Relaxed point defects in PtS2 (P-3m1)

Each is one defect in a periodic cell, named by the atoms that it adds and removes. Nearby atoms may have rearranged, and its site needn't be the most stable one. Unless it was free, the lattice is the bulk crystal's, which may come from another functional.

One S vacancy (Pt24S47), relaxed in r2SCANh:
71
Lattice="0 0 11.477 10.5945 6.1167 0 -10.5945 6.1167 0" pbc="T T T"
S -3.478 2.034 1.2
S 3.478 2.034 1.2
S -8.851 5.146 1.2
S -5.299 5.098 1.213
S -1.735 5.054 1.2
S 1.735 5.054 1.2
S 5.299 5.098 1.213
S 8.851 5.146 1.2
S -3.531 8.156 1.204
S 0 8.154 1.213
S 3.531 8.156 1.204
S -1.764 1.02 4.542
S 1.764 1.02 4.542
S -7.064 4.078 4.547
S -3.532 4.078 4.545
S 0 4.076 4.542
S 3.532 4.078 4.545
S 7.064 4.078 4.547
S -5.298 7.136 4.547
S -1.766 7.135 4.547
S 1.766 7.135 4.547
S 5.298 7.136 4.547
S 0 10.194 4.545
Pt 0 0 5.777
Pt -5.297 3.058 5.779
Pt -1.765 3.058 5.777
Pt 1.765 3.058 5.777
Pt 5.297 3.058 5.779
Pt -7.063 6.117 5.78
Pt -3.531 6.116 5.779
Pt 0 6.116 5.78
Pt 3.531 6.116 5.779
Pt 7.063 6.117 5.78
Pt -1.766 9.175 5.779
Pt 1.766 9.175 5.779
S -3.531 2.04 7.01
S 0 2.039 7.008
S 3.531 2.04 7.01
S -8.83 5.097 7.01
S -5.296 5.097 7.014
S -1.766 5.096 7.01
S 1.766 5.096 7.01
S 5.296 5.097 7.014
S 8.83 5.097 7.01
S -3.531 8.156 7.011
S 0 8.157 7.014
S 3.531 8.156 7.011
S -1.749 1.029 10.203
S 1.749 1.029 10.203
S -3.524 4.074 10.239
S 0 4.059 10.203
S 3.524 4.074 10.239
S -5.293 7.136 10.23
S -1.768 7.139 10.23
S 1.768 7.139 10.23
S 5.293 7.136 10.23
S -3.533 10.191 10.23
S 0 10.203 10.239
S 3.533 10.191 10.23
Pt 0 0.053 11.404
Pt -1.719 3.032 11.404
Pt 1.719 3.032 11.404
Pt -7.07 6.121 11.444
Pt 0 6.108 11.444
Pt 7.07 6.121 11.444
Pt -5.281 3.058 11.46
Pt 5.281 3.058 11.46
Pt -3.523 6.103 11.46
Pt 3.523 6.103 11.46
Pt -1.758 9.189 11.46
Pt 1.758 9.189 11.46
